Relaxed surfaces of Sr3Ru2O7 (I4/mmm)

Miller indices refer to the conventional cell with roughly a = 3.9 Å, c = 20.3 Å. A slab's termination, or an adsorbate's site, needn't be the most stable one. Unless it was free, the lattice is the bulk crystal's, which may come from another functional.

A (001) slab (7 O, 2 Ru and 3 Sr atoms, net moment 4.2 μB), relaxed in RPBE:
12
Lattice="4.0131 0 0 0 4.0131 0 0 0 23.4656" pbc="T T F"
O 0 0 7.7
Sr 2.007 2.007 7.986
Ru 0 0 9.695
O 2.007 0 9.719
O 0 2.007 9.719
O 0 0 11.733
Sr 2.007 2.007 11.733
O 2.007 0 13.747
O 0 2.007 13.747
Ru 0 0 13.77
Sr 2.007 2.007 15.48
O 0 0 15.766

A (001) slab with OH added as an adsorbate (1 H, 15 O, 4 Ru and 6 Sr atoms, net moment 8.8 μB), relaxed in RPBE with the first 14 atoms held:
26
Lattice="4.0131 4.0131 0 -4.0131 4.0131 0 0 0 23.4656" pbc="T T F"
O 0 0 6.45
O 0 4.013 6.45
Sr -2.007 2.007 6.736
Sr 2.007 2.007 6.736
Ru 0 0 8.445
Ru 0 4.013 8.445
O 0 2.007 8.469
O -2.007 4.013 8.469
O 2.007 4.013 8.469
O 0 6.02 8.469
O 0 0 10.483
Sr -2.007 2.007 10.483
Sr 2.007 2.007 10.483
O 0 4.013 10.483
O 2.006 4.013 12.168
O -0.004 2.006 12.485
Ru 0.063 4.013 12.539
Ru 3.952 4.013 12.543
O -0.004 6.02 12.485
O -2.008 4.013 12.718
O 0.329 4.013 14.416
O 3.67 4.013 14.423
Sr -1.988 2.153 14.541
Sr -1.988 5.874 14.541
O -1.965 4.013 16.188
H -2.579 4.013 16.937

A (001) slab (14 O, 4 Ru and 6 Sr atoms, net moment 8.1 μB), relaxed in RPBE with the first 14 atoms held:
24
Lattice="4.0131 4.0131 0 -4.0131 4.0131 0 0 0 23.4656" pbc="T T F"
O 0 0 6.45
O 0 4.013 6.45
Sr -2.007 2.007 6.736
Sr 2.007 2.007 6.736
Ru 0 0 8.445
Ru 0 4.013 8.445
O 0 2.007 8.469
O -2.007 4.013 8.469
O 2.007 4.013 8.469
O 0 6.02 8.469
O 0 0 10.483
Sr -2.007 2.007 10.483
Sr 2.007 2.007 10.483
O 0 4.013 10.483
O 2.005 4.013 12.444
O -0.002 2.007 12.496
Ru 0.003 4.013 12.519
Ru 4.01 4.013 12.519
O -0.002 6.02 12.496
O -2.008 4.013 12.57
Sr 2.011 2.034 14.234
Sr 2.011 5.992 14.234
O 0.068 4.013 14.514
O 3.95 4.013 14.513
